Relaxed structures: P6322 Ni3N(10-11) on P63mc InN(10-10)

3 cells of Ni3N(10-11) on 4 of InN(10-10), with [01-1-1] along [2-42-3]; the film is strained by +3.3% and −1.2% in the plane and −0.9% along its normal. The learned potential PET-MAD placed the film on the substrate, for up to three pairs of terminations. DFT then relaxed up to 6 Å on each side of the interface, with the rest of the substrate held and the rest of the film rigid, and the same atoms of each slab alone.

The interface (64 In, 88 N and 72 Ni atoms), relaxed in r2SCAN+rVV10:
224
Lattice="7.0808 5.723 0 -7.0808 5.723 0 0 0 48" pbc="T T F"
N -1.771 3.538 6.74
N 1.769 3.538 6.74
N -1.771 9.261 6.74
N 1.769 9.261 6.74
In -5.313 5.551 7.029
In -1.772 5.551 7.029
In 1.768 5.551 7.029
In 5.309 5.551 7.029
In -3.54 2.881 7.671
In 0 2.881 7.671
In 3.54 2.881 7.671
In 0 8.604 7.671
N -0.002 0.724 7.755
N -3.542 6.447 7.755
N -0.002 6.447 7.755
N 3.539 6.447 7.755
N -3.541 3.559 9.788
N -0.001 3.559 9.788
N 3.54 3.559 9.788
N -0.001 9.282 9.788
In -3.541 5.714 9.856
In -0.001 5.714 9.856
In 3.539 5.714 9.856
In -0.001 11.437 9.856
In -1.771 2.888 10.806
In 1.77 2.888 10.806
N -5.312 6.438 10.816
N -1.772 6.438 10.816
N 1.769 6.438 10.816
N 5.309 6.438 10.816
In -1.771 8.611 10.806
In 1.77 8.611 10.806
N -1.77 3.566 12.861
N 1.77 3.566 12.861
In -5.311 5.734 12.861
In -1.77 5.734 12.861
In 1.77 5.734 12.861
In 5.311 5.734 12.861
N -1.77 9.289 12.861
N 1.77 9.289 12.861
N 0 0.705 13.883
In -3.54 2.872 13.883
In 0 2.872 13.883
In 3.54 2.872 13.883
N -3.54 6.428 13.883
N 0 6.428 13.883
N 3.54 6.428 13.883
In 0 8.595 13.883
In 0 0.011 15.927
N -3.54 3.566 15.927
N 0 3.566 15.927
N 3.54 3.566 15.927
In -3.54 5.734 15.927
In 0 5.734 15.927
In 3.54 5.734 15.927
N 0 9.289 15.927
In -1.77 2.872 16.949
In 1.77 2.872 16.949
N -5.311 6.428 16.949
N -1.77 6.428 16.949
N 1.77 6.428 16.949
N 5.311 6.428 16.949
In -1.77 8.595 16.949
In 1.77 8.595 16.949
N -1.77 3.566 18.993
N 1.77 3.566 18.993
In -5.311 5.734 18.993
In -1.77 5.734 18.993
In 1.77 5.734 18.993
In 5.311 5.734 18.993
N -1.77 9.289 18.993
N 1.77 9.289 18.993
N 0 0.705 20.015
In -3.54 2.872 20.015
In 0 2.872 20.015
In 3.54 2.872 20.015
N -3.54 6.428 20.015
N 0 6.428 20.015
N 3.54 6.428 20.015
In 0 8.595 20.015
In 0 0.011 22.06
N -3.54 3.566 22.06
N 0 3.566 22.06
N 3.54 3.566 22.06
In -3.54 5.734 22.06
In 0 5.734 22.06
In 3.54 5.734 22.06
N 0 9.289 22.06
In -1.77 2.872 23.082
In 1.77 2.872 23.082
N -5.311 6.428 23.082
N -1.77 6.428 23.082
N 1.77 6.428 23.082
N 5.311 6.428 23.082
In -1.77 8.595 23.082
In 1.77 8.595 23.082
N -1.768 3.559 25.119
N 1.779 3.557 25.126
In -5.32 5.736 25.146
In -1.794 5.727 25.106
In 1.786 5.726 25.103
In 5.329 5.731 25.138
N -1.772 9.296 25.115
N 1.755 9.297 25.117
N -0.007 6.476 26.03
In 0.004 2.822 26.101
N 3.55 6.423 26.143
In 3.525 8.589 26.111
In 3.558 2.876 26.158
N -3.544 6.432 26.163
In -0.014 8.645 26.178
N 0.001 0.665 26.252
In 0.026 5.769 28.014
N -3.569 3.603 28.116
N -0.005 3.575 28.107
N 3.585 3.553 28.197
In 3.535 5.74 28.184
In -3.515 5.777 28.219
N -0.04 9.308 28.229
In -0.005 0.034 28.369
N 1.735 6.502 29.046
In -1.798 3.089 29.187
In 1.744 3.108 29.233
N -1.699 6.409 29.196
In 1.783 8.66 29.273
N 5.242 6.397 29.398
N -5.22 6.495 29.376
In -1.754 8.588 29.45
Ni -0.987 5.289 30.479
Ni -5.238 5.093 30.642
Ni 4.597 5.073 30.67
Ni 1.099 6.429 30.779
Ni -1.899 1.54 31.101
Ni -4.668 7.307 31.104
Ni -2.904 3.932 31.594
Ni 1.905 4.098 31.632
Ni -0.506 9.721 31.647
N 3.561 4.762 32.14
Ni -2.18 6.424 32.115
Ni 2.958 6.495 32.134
Ni 0.348 0.701 32.166
N -1.36 4.765 32.184
Ni -2.805 8.81 32.237
Ni 1.844 8.759 32.154
N 1.078 10.43 32.216
Ni -0.406 3.183 32.302
N 1.159 7.086 32.545
N -3.705 7.229 32.661
N -1.181 1.525 32.75
Ni 0.279 5.488 32.891
Ni -4.402 5.491 32.991
Ni 5.131 5.531 33.045
Ni -0.403 7.907 33.337
Ni -2.769 2.282 33.432
Ni 1.868 2.317 33.416
Ni -2.071 4.677 33.916
Ni 2.741 4.683 33.882
Ni 0.312 10.321 33.918
Ni 1.881 7.102 34.319
Ni -0.47 1.402 34.442
Ni -2.862 7.141 34.368
Ni -4.404 3.789 34.817
Ni 0.329 3.825 34.805
Ni -2.015 9.503 34.817
N -1.241 7.83 35.024
N 1.125 2.162 35.087
N 3.454 7.848 35.058
Ni -5.174 6.197 35.307
Ni -0.432 6.189 35.291
Ni 4.28 6.201 35.32
N -1.246 4.535 35.557
N 3.487 4.534 35.553
N 1.116 10.247 35.566
Ni -2.043 2.873 35.804
Ni 2.703 2.873 35.8
Ni 0.328 8.57 35.778
Ni -2.823 5.314 36.235
Ni 1.898 5.314 36.235
Ni -0.463 11.037 36.235
Ni 0.307 1.994 36.73
Ni -2.054 7.717 36.73
Ni 2.667 7.717 36.73
Ni -5.186 4.406 37.234
Ni -0.465 4.406 37.234
Ni 4.255 4.406 37.234
Ni -4.399 6.853 37.671
Ni 0.322 6.853 37.671
Ni 5.043 6.853 37.671
N -3.611 5.188 37.913
N 1.11 5.188 37.913
N 5.83 5.188 37.913
Ni -2.814 3.523 38.14
Ni 1.906 3.523 38.14
Ni -0.454 9.246 38.14
N 1.109 1.861 38.414
N -1.251 7.585 38.414
N 3.47 7.585 38.414
Ni -6.74 5.906 38.638
Ni -2.019 5.906 38.638
Ni 2.701 5.906 38.638
Ni -0.501 2.61 39.049
Ni -2.861 8.333 39.049
Ni 1.859 8.333 39.049
Ni -4.43 5.081 39.583
Ni 0.291 5.081 39.583
Ni 5.011 5.081 39.583
Ni 1.907 1.754 40.085
Ni -0.454 7.477 40.085
Ni 4.267 7.477 40.085
Ni -2.008 4.147 40.532
Ni 2.713 4.147 40.532
Ni 0.353 9.87 40.532
N -1.235 2.488 40.791
N -3.595 8.211 40.791
N 1.126 8.211 40.791
Ni -0.551 0.828 40.947
Ni -2.912 6.551 40.947
Ni 1.809 6.551 40.947
N -3.49 4.886 41.18
N 1.23 4.886 41.18
N 5.951 4.886 41.18
Ni 0.284 3.377 41.266
Ni -2.076 9.1 41.266
Ni 2.645 9.1 41.266

The strained slab of P6322 Ni3N(10-11) alone (24 N and 72 Ni atoms), relaxed in r2SCAN+rVV10:
96
Lattice="7.0808 5.723 0 -7.0808 5.723 0 0 0 24" pbc="T T F"
Ni -4.873 4.974 6.704
Ni -0.15 4.975 6.704
Ni 4.569 4.975 6.703
Ni -4.567 7.343 7.174
Ni 0.153 7.344 7.174
Ni 4.873 7.344 7.174
Ni -2.814 3.967 7.613
Ni 1.907 3.967 7.613
Ni -0.454 9.69 7.613
Ni 0.338 0.696 7.974
Ni -2.021 6.419 7.974
Ni 2.698 6.419 7.974
N -1.246 4.752 8.059
N 3.474 4.752 8.06
N 1.114 10.475 8.06
Ni -0.413 3.108 8.374
Ni -2.773 8.831 8.374
Ni 1.948 8.831 8.375
N -1.219 1.461 8.636
N -3.579 7.184 8.636
N 1.141 7.184 8.636
Ni -4.344 5.516 8.986
Ni 0.376 5.517 8.986
Ni 5.097 5.517 8.986
Ni 1.886 2.254 9.412
Ni -0.475 7.977 9.412
Ni 4.246 7.977 9.412
Ni -2.01 4.666 9.867
Ni 2.711 4.666 9.867
Ni 0.35 10.389 9.867
Ni -0.465 1.363 10.362
Ni -2.825 7.087 10.363
Ni 1.895 7.087 10.363
Ni -4.381 3.793 10.819
Ni 0.34 3.793 10.819
Ni -2.021 9.516 10.819
N 1.111 2.115 11.067
N -1.249 7.838 11.067
N 3.472 7.838 11.067
Ni -5.151 6.185 11.305
Ni -0.431 6.185 11.304
Ni 4.29 6.185 11.305
N -1.242 4.526 11.533
N 3.478 4.526 11.533
N 1.118 10.249 11.534
Ni -2.024 2.862 11.778
Ni 2.696 2.862 11.778
Ni 0.336 8.585 11.778
Ni -2.822 5.302 12.227
Ni 1.898 5.302 12.227
Ni -0.462 11.025 12.227
Ni 0.307 1.982 12.722
Ni -2.053 7.705 12.722
Ni 2.667 7.705 12.722
Ni -5.185 4.394 13.226
Ni -0.465 4.394 13.226
Ni 4.256 4.394 13.226
Ni -4.398 6.842 13.663
Ni 0.323 6.842 13.663
Ni 5.043 6.842 13.663
N -3.61 5.177 13.905
N 1.11 5.177 13.905
N 5.831 5.177 13.905
Ni -2.814 3.512 14.132
Ni 1.907 3.512 14.132
Ni -0.454 9.235 14.132
N 1.11 1.85 14.406
N -1.25 7.573 14.406
N 3.47 7.573 14.406
Ni -6.739 5.894 14.63
Ni -2.019 5.894 14.63
Ni 2.702 5.894 14.63
Ni -0.501 2.598 15.041
Ni -2.861 8.321 15.041
Ni 1.86 8.321 15.041
Ni -4.429 5.069 15.575
Ni 0.291 5.069 15.575
Ni 5.012 5.069 15.575
Ni 1.907 1.742 16.077
Ni -0.453 7.465 16.077
Ni 4.267 7.465 16.077
Ni -2.007 4.136 16.524
Ni 2.714 4.136 16.524
Ni 0.353 9.859 16.524
N -1.234 2.476 16.783
N -3.594 8.199 16.783
N 1.126 8.199 16.783
Ni -0.551 0.816 16.939
Ni -2.911 6.539 16.939
Ni 1.809 6.539 16.939
N -3.49 4.875 17.172
N 1.231 4.875 17.172
N 5.951 4.875 17.172
Ni 0.285 3.365 17.258
Ni -2.076 9.088 17.258
Ni 2.645 9.088 17.258

The interface (64 In, 88 N and 72 Ni atoms), relaxed in r2SCAN+rVV10:
224
Lattice="7.0808 5.723 0 -7.0808 5.723 0 0 0 48" pbc="T T F"
N -1.771 3.538 6.753
N 1.769 3.538 6.753
N -1.771 9.261 6.753
N 1.769 9.261 6.753
In -5.313 5.551 7.041
In -1.772 5.551 7.041
In 1.768 5.551 7.041
In 5.309 5.551 7.041
In -3.54 2.881 7.684
In 0 2.881 7.684
In 3.54 2.881 7.684
In 0 8.604 7.684
N -0.002 0.724 7.767
N -3.542 6.447 7.767
N -0.002 6.447 7.767
N 3.539 6.447 7.767
N -3.541 3.559 9.801
N -0.001 3.559 9.801
N 3.54 3.559 9.801
N -0.001 9.282 9.801
In -3.541 5.714 9.869
In -0.001 5.714 9.869
In 3.539 5.714 9.869
In -0.001 11.437 9.869
In -1.771 2.888 10.818
In 1.77 2.888 10.818
N -5.312 6.438 10.829
N -1.772 6.438 10.829
N 1.769 6.438 10.829
N 5.309 6.438 10.829
In -1.771 8.611 10.818
In 1.77 8.611 10.818
N -1.77 3.566 12.874
N 1.77 3.566 12.874
In -5.311 5.734 12.874
In -1.77 5.734 12.874
In 1.77 5.734 12.874
In 5.311 5.734 12.874
N -1.77 9.289 12.874
N 1.77 9.289 12.874
N 0 0.705 13.896
In -3.54 2.872 13.896
In 0 2.872 13.896
In 3.54 2.872 13.896
N -3.54 6.428 13.896
N 0 6.428 13.896
N 3.54 6.428 13.896
In 0 8.595 13.896
In 0 0.011 15.94
N -3.54 3.566 15.94
N 0 3.566 15.94
N 3.54 3.566 15.94
In -3.54 5.734 15.94
In 0 5.734 15.94
In 3.54 5.734 15.94
N 0 9.289 15.94
In -1.77 2.872 16.962
In 1.77 2.872 16.962
N -5.311 6.428 16.962
N -1.77 6.428 16.962
N 1.77 6.428 16.962
N 5.311 6.428 16.962
In -1.77 8.595 16.962
In 1.77 8.595 16.962
N -1.77 3.566 19.006
N 1.77 3.566 19.006
In -5.311 5.734 19.006
In -1.77 5.734 19.006
In 1.77 5.734 19.006
In 5.311 5.734 19.006
N -1.77 9.289 19.006
N 1.77 9.289 19.006
N 0 0.705 20.028
In -3.54 2.872 20.028
In 0 2.872 20.028
In 3.54 2.872 20.028
N -3.54 6.428 20.028
N 0 6.428 20.028
N 3.54 6.428 20.028
In 0 8.595 20.028
In 0 0.011 22.072
N -3.54 3.566 22.072
N 0 3.566 22.072
N 3.54 3.566 22.072
In -3.54 5.734 22.072
In 0 5.734 22.072
In 3.54 5.734 22.072
N 0 9.289 22.072
In -1.77 2.872 23.094
In 1.77 2.872 23.094
N -5.311 6.428 23.094
N -1.77 6.428 23.094
N 1.77 6.428 23.094
N 5.311 6.428 23.094
In -1.77 8.595 23.094
In 1.77 8.595 23.094
N -1.779 3.564 25.135
N 1.777 3.559 25.142
In -5.286 5.741 25.149
In -1.756 5.731 25.131
In 1.757 5.729 25.124
In 5.303 5.74 25.141
N -1.751 9.298 25.134
N 1.767 9.301 25.13
N 0.007 0.677 26.147
In -0.008 2.829 26.104
In -3.56 2.879 26.147
N 3.509 6.439 26.137
In -3.511 8.584 26.127
N -3.496 6.425 26.183
N 0.001 6.457 26.16
In 0.012 8.625 26.183
N -0.029 3.631 28.11
N -3.582 3.629 28.181
N 3.587 3.585 28.159
In 3.474 5.736 28.181
In 0.015 5.763 28.181
In 0.007 11.418 28.215
In -3.459 5.777 28.258
N 0.03 9.259 28.256
N -5.3 6.522 29.021
N 5.273 6.518 28.952
In -1.762 2.951 29.11
In 1.749 2.958 29.057
N 1.749 6.407 29.345
In -1.809 8.65 29.319
In 1.821 8.604 29.347
N -1.672 6.422 29.447
Ni 4.925 6.683 30.743
Ni -0.1 6.81 30.711
Ni -4.863 6.745 30.79
Ni 2.364 5.782 31.199
Ni -3.008 3.328 31.36
Ni -2.272 5.838 31.358
Ni 1.67 3.344 31.523
Ni -0.655 9.14 31.496
Ni 0.135 0.129 31.733
N -1.488 4.213 31.815
N 3.208 4.24 31.821
Ni -2.993 8.319 31.936
N 0.924 9.939 31.887
Ni 1.747 8.301 31.977
Ni -0.648 2.588 32.054
N -3.777 6.619 32.231
N 0.908 6.612 32.201
N 5.651 6.601 32.373
Ni -4.549 4.91 32.493
Ni 0.1 4.938 32.466
Ni 4.799 4.908 32.502
Ni -0.658 7.325 33.037
Ni 4.035 7.296 33.015
Ni 1.745 1.6 33.102
Ni -2.201 4.156 33.518
Ni 2.546 4.201 33.555
Ni 0.167 9.864 33.592
Ni -2.991 6.522 33.926
Ni 1.714 6.53 33.906
Ni -0.665 0.808 34.06
Ni 0.179 3.236 34.432
Ni -2.193 8.943 34.432
Ni 2.531 8.944 34.438
N 0.948 1.556 34.734
N -1.426 7.266 34.704
N 3.273 7.264 34.692
Ni -0.586 5.618 34.939
Ni -5.289 5.614 34.957
Ni 4.134 5.63 34.959
N -1.399 3.959 35.181
N 3.327 3.967 35.197
N 0.97 9.677 35.212
Ni -2.223 2.306 35.411
Ni 2.536 2.299 35.429
Ni 0.158 8.009 35.418
Ni -2.97 4.741 35.874
Ni 1.745 4.745 35.876
Ni -0.612 10.451 35.89
Ni 0.139 1.419 36.373
Ni -2.221 7.142 36.373
Ni 2.499 7.142 36.373
Ni -0.63 3.825 36.86
Ni 4.09 3.825 36.86
Ni 1.73 9.548 36.86
Ni -4.58 6.266 37.316
Ni 0.141 6.266 37.316
Ni 4.861 6.266 37.316
N -3.76 4.604 37.548
N 0.961 4.604 37.548
N 5.681 4.604 37.548
Ni -2.97 2.938 37.803
Ni 1.75 2.938 37.803
Ni -0.61 8.661 37.803
N 0.916 1.285 38.044
N -1.444 7.008 38.044
N 3.276 7.008 38.044
Ni -2.18 5.318 38.311
Ni 2.54 5.318 38.311
Ni 0.18 11.041 38.311
Ni -0.693 2.032 38.708
Ni -3.054 7.755 38.708
Ni 1.667 7.755 38.708
Ni -4.574 4.473 39.175
Ni 0.147 4.473 39.175
Ni 4.867 4.473 39.175
Ni -5.377 6.964 39.727
Ni -0.656 6.964 39.727
Ni 4.064 6.964 39.727
N -1.44 1.921 40.432
Ni -2.3 3.569 40.381
Ni 2.421 3.569 40.381
N -3.801 7.644 40.432
N 0.92 7.644 40.432
Ni 0.06 9.292 40.381
Ni -3.055 5.987 40.679
Ni 1.665 5.987 40.679
Ni 6.386 5.987 40.679
Ni 0.084 2.727 40.974
N -3.856 4.372 40.967
N 0.864 4.372 40.967
Ni -2.276 8.45 40.974
Ni 2.444 8.45 40.974
N -1.496 10.095 40.967
Ni -5.443 5.165 41.256
Ni -0.723 5.165 41.256
Ni 3.998 5.165 41.256

The strained slab of P6322 Ni3N(10-11) alone (24 N and 72 Ni atoms), relaxed in r2SCAN+rVV10:
96
Lattice="7.0808 5.723 0 -7.0808 5.723 0 0 0 24" pbc="T T F"
Ni -4.824 6.875 6.793
Ni -0.103 6.874 6.794
Ni 4.619 6.874 6.793
Ni -2.919 3.404 7.312
Ni 1.801 3.405 7.312
Ni -0.56 9.128 7.312
Ni -6.86 5.829 7.641
Ni -2.139 5.828 7.64
Ni 2.582 5.829 7.64
N -1.386 4.182 7.777
N 3.334 4.183 7.777
N 0.974 9.905 7.777
Ni -0.533 2.565 7.938
Ni -2.894 8.288 7.938
Ni 1.827 8.288 7.938
N -3.719 6.618 8.149
N 1.002 6.618 8.15
N 5.722 6.618 8.15
Ni -4.53 4.931 8.391
Ni 0.191 4.931 8.391
Ni 4.912 4.931 8.392
Ni 1.746 1.672 9.04
Ni -0.615 7.394 9.04
Ni 4.106 7.394 9.04
Ni -2.176 4.103 9.492
Ni 2.544 4.103 9.492
Ni 0.184 9.826 9.492
Ni -0.654 0.796 9.947
Ni -3.015 6.519 9.947
Ni 1.706 6.52 9.947
Ni 0.179 3.227 10.391
Ni -2.181 8.95 10.391
Ni 2.539 8.95 10.39
N 0.932 1.542 10.662
N -1.428 7.265 10.661
N 3.292 7.265 10.662
Ni -5.3 5.616 10.876
Ni -0.58 5.616 10.876
Ni 4.14 5.616 10.876
N -1.387 3.957 11.14
N 3.333 3.957 11.14
N 0.973 9.68 11.14
Ni -2.193 2.293 11.389
Ni 2.528 2.293 11.389
Ni 0.168 8.016 11.389
Ni -2.963 4.734 11.832
Ni 1.757 4.734 11.832
Ni -0.603 10.457 11.832
Ni 0.146 1.417 12.324
Ni -2.214 7.141 12.324
Ni 2.506 7.141 12.324
Ni -0.623 3.824 12.812
Ni 4.097 3.823 12.812
Ni 1.737 9.546 12.812
Ni -4.573 6.264 13.267
Ni 0.148 6.264 13.267
Ni 4.868 6.264 13.267
N -3.753 4.603 13.5
N 0.968 4.603 13.5
N 5.688 4.603 13.5
Ni -2.963 2.936 13.754
Ni 1.757 2.936 13.754
Ni -0.603 8.659 13.754
N 0.923 1.283 13.995
N -1.437 7.006 13.995
N 3.283 7.006 13.995
Ni -2.173 5.316 14.262
Ni 2.547 5.316 14.262
Ni 0.187 11.039 14.262
Ni -0.686 2.031 14.659
Ni -3.047 7.754 14.659
Ni 1.674 7.754 14.659
Ni -4.567 4.471 15.126
Ni 0.154 4.471 15.126
Ni 4.874 4.471 15.126
Ni -5.37 6.962 15.679
Ni -0.649 6.962 15.679
Ni 4.071 6.962 15.679
Ni -2.293 3.568 16.333
Ni 2.428 3.568 16.333
Ni 0.067 9.291 16.333
N -1.434 1.919 16.384
N -3.794 7.642 16.384
N 0.927 7.642 16.384
Ni -3.048 5.986 16.63
Ni 1.672 5.986 16.63
Ni 6.393 5.986 16.63
Ni 0.091 2.726 16.926
N -3.849 4.37 16.918
N 0.871 4.37 16.918
Ni -2.269 8.449 16.926
Ni 2.451 8.449 16.926
N -1.489 10.093 16.918
Ni -5.436 5.163 17.207
Ni -0.716 5.163 17.207
Ni 4.005 5.163 17.207

The interface (64 In, 88 N and 72 Ni atoms), relaxed in r2SCAN+rVV10:
224
Lattice="7.0808 5.723 0 -7.0808 5.723 0 0 0 48" pbc="T T F"
N -1.771 3.538 6.647
N 1.769 3.538 6.647
N -1.771 9.261 6.647
N 1.769 9.261 6.647
In -5.313 5.551 6.936
In -1.772 5.551 6.936
In 1.768 5.551 6.936
In 5.309 5.551 6.936
In -3.54 2.881 7.578
In 0 2.881 7.578
In 3.54 2.881 7.578
In 0 8.604 7.578
N -0.002 0.724 7.662
N -3.542 6.447 7.662
N -0.002 6.447 7.662
N 3.539 6.447 7.662
N -3.541 3.559 9.695
N -0.001 3.559 9.695
N 3.54 3.559 9.695
N -0.001 9.282 9.695
In -3.541 5.714 9.763
In -0.001 5.714 9.763
In 3.539 5.714 9.763
In -0.001 11.437 9.763
In -1.771 2.888 10.713
In 1.77 2.888 10.713
N -5.312 6.438 10.723
N -1.772 6.438 10.723
N 1.769 6.438 10.723
N 5.309 6.438 10.723
In -1.771 8.611 10.713
In 1.77 8.611 10.713
N -1.77 3.566 12.768
N 1.77 3.566 12.768
In -5.311 5.734 12.768
In -1.77 5.734 12.768
In 1.77 5.734 12.768
In 5.311 5.734 12.768
N -1.77 9.289 12.768
N 1.77 9.289 12.768
N 0 0.705 13.79
In -3.54 2.872 13.79
In 0 2.872 13.79
In 3.54 2.872 13.79
N -3.54 6.428 13.79
N 0 6.428 13.79
N 3.54 6.428 13.79
In 0 8.595 13.79
In 0 0.011 15.834
N -3.54 3.566 15.834
N 0 3.566 15.834
N 3.54 3.566 15.834
In -3.54 5.734 15.834
In 0 5.734 15.834
In 3.54 5.734 15.834
N 0 9.289 15.834
In -1.77 2.872 16.856
In 1.77 2.872 16.856
N -5.311 6.428 16.856
N -1.77 6.428 16.856
N 1.77 6.428 16.856
N 5.311 6.428 16.856
In -1.77 8.595 16.856
In 1.77 8.595 16.856
N -1.77 3.566 18.9
N 1.77 3.566 18.9
In -5.311 5.734 18.9
In -1.77 5.734 18.9
In 1.77 5.734 18.9
In 5.311 5.734 18.9
N -1.77 9.289 18.9
N 1.77 9.289 18.9
N 0 0.705 19.922
In -3.54 2.872 19.922
In 0 2.872 19.922
In 3.54 2.872 19.922
N -3.54 6.428 19.922
N 0 6.428 19.922
N 3.54 6.428 19.922
In 0 8.595 19.922
In 0 0.011 21.966
N -3.54 3.566 21.966
N 0 3.566 21.966
N 3.54 3.566 21.966
In -3.54 5.734 21.966
In 0 5.734 21.966
In 3.54 5.734 21.966
N 0 9.289 21.966
In -1.77 2.872 22.988
In 1.77 2.872 22.988
N -5.311 6.428 22.988
N -1.77 6.428 22.988
N 1.77 6.428 22.988
N 5.311 6.428 22.988
In -1.77 8.595 22.988
In 1.77 8.595 22.988
N -1.782 3.569 25.023
N 1.762 3.564 25.027
In -5.302 5.73 25.03
In -1.786 5.733 25.027
In 1.77 5.73 25.028
N -1.755 9.288 25.035
N 1.788 9.292 25.017
In 5.317 5.737 25.05
In -0.017 2.87 26.029
In 3.54 2.878 26.019
N -0.012 6.416 26.03
In 0.032 8.58 26.027
In 3.54 8.579 26.048
N 0.026 0.71 26.061
N -3.55 6.431 26.092
N 3.532 6.417 26.056
N 3.516 3.615 28.049
N 0.091 9.336 28.039
N -0.023 3.541 28.08
N -3.522 3.556 28.081
In -7.005 5.75 28.116
In -3.476 5.716 28.129
In -0.047 5.728 28.082
In 3.473 5.785 28.139
In 1.789 2.837 29.03
N 5.323 6.415 29.012
In -1.745 8.72 28.969
N 1.681 6.511 29.082
N -1.745 6.581 29.082
In -1.759 2.837 29.169
In 1.784 8.662 29.204
N -5.286 6.391 29.351
Ni -4.097 5.655 30.722
Ni 1.023 5.74 30.703
Ni 5.49 5.664 30.73
Ni -1.615 6.534 31.071
Ni 0.795 0.881 31.305
Ni -3.244 3.263 31.251
N -2.529 4.939 31.295
Ni -0.836 8.983 31.299
N -0.074 10.658 31.325
Ni 1.529 3.31 31.438
N 2.391 4.896 31.45
Ni -0.911 4.083 31.646
Ni 3.23 6.525 31.619
N -0.021 2.476 31.838
N -2.354 8.137 31.806
Ni 1.472 9.754 31.752
Ni 3.946 4.075 31.911
N 2.348 8.13 31.867
Ni -1.583 1.728 32.471
Ni -3.904 7.429 32.486
Ni 0.765 7.412 32.485
Ni -3.187 5.066 32.992
Ni 6.272 5.075 33
Ni 1.448 5.063 33.053
Ni -1.647 8.272 33.51
Ni 3.088 8.325 33.541
Ni 0.674 2.533 33.554
Ni -0.829 5.881 33.84
Ni -5.521 5.859 33.86
Ni 3.941 5.868 33.937
N -4.761 7.531 34.149
N -0.039 7.533 34.16
N 4.701 7.556 34.171
Ni -1.585 3.499 34.365
Ni 3.106 3.486 34.372
Ni 0.763 9.207 34.359
N -2.367 5.156 34.649
N 2.346 5.151 34.668
N 0.001 10.874 34.658
Ni -0.828 1.082 34.916
Ni -3.188 6.812 34.899
Ni 1.54 6.82 34.907
Ni -3.946 4.387 35.341
Ni 0.76 4.377 35.346
Ni -1.585 10.089 35.34
Ni 1.532 1.959 35.833
Ni -0.828 7.682 35.833
Ni 3.892 7.682 35.833
Ni -6.326 5.273 36.338
Ni -1.605 5.273 36.338
Ni 3.115 5.273 36.338
Ni -0.812 2.836 36.767
Ni -3.173 8.559 36.767
Ni 1.548 8.559 36.767
N -4.732 4.502 37.009
N -0.011 4.502 37.009
N 4.709 4.502 37.009
Ni -3.928 6.162 37.264
Ni 0.793 6.162 37.264
Ni 5.513 6.162 37.264
N -2.406 2.092 37.493
N 2.315 2.092 37.493
N -0.045 7.815 37.493
Ni -3.155 3.781 37.761
Ni 1.566 3.781 37.761
Ni -0.794 9.504 37.761
Ni 0.723 1.347 38.201
Ni -1.637 7.07 38.201
Ni 3.083 7.07 38.201
Ni -5.506 4.644 38.666
Ni -0.786 4.644 38.666
Ni 3.935 4.644 38.666
Ni -1.618 2.19 39.129
Ni -3.978 7.913 39.129
Ni 0.742 7.913 39.129
Ni -3.156 5.474 39.763
Ni 1.564 5.474 39.763
Ni 6.285 5.474 39.763
N 0.013 1.441 39.98
N -2.347 7.164 39.98
N 2.374 7.164 39.98
Ni 0.832 3.11 40.211
Ni -1.529 8.833 40.211
Ni 3.192 8.833 40.211
N -4.738 4.729 40.401
N -0.017 4.729 40.401
N 4.704 4.729 40.401
Ni -5.493 6.387 40.53
Ni -0.773 6.387 40.53
Ni 3.948 6.387 40.53
Ni -1.572 3.941 40.826
Ni 3.148 3.941 40.826
Ni 0.788 9.664 40.826
Ni -1.071 1.696 41.363
Ni -3.432 7.419 41.363
Ni 1.289 7.419 41.363
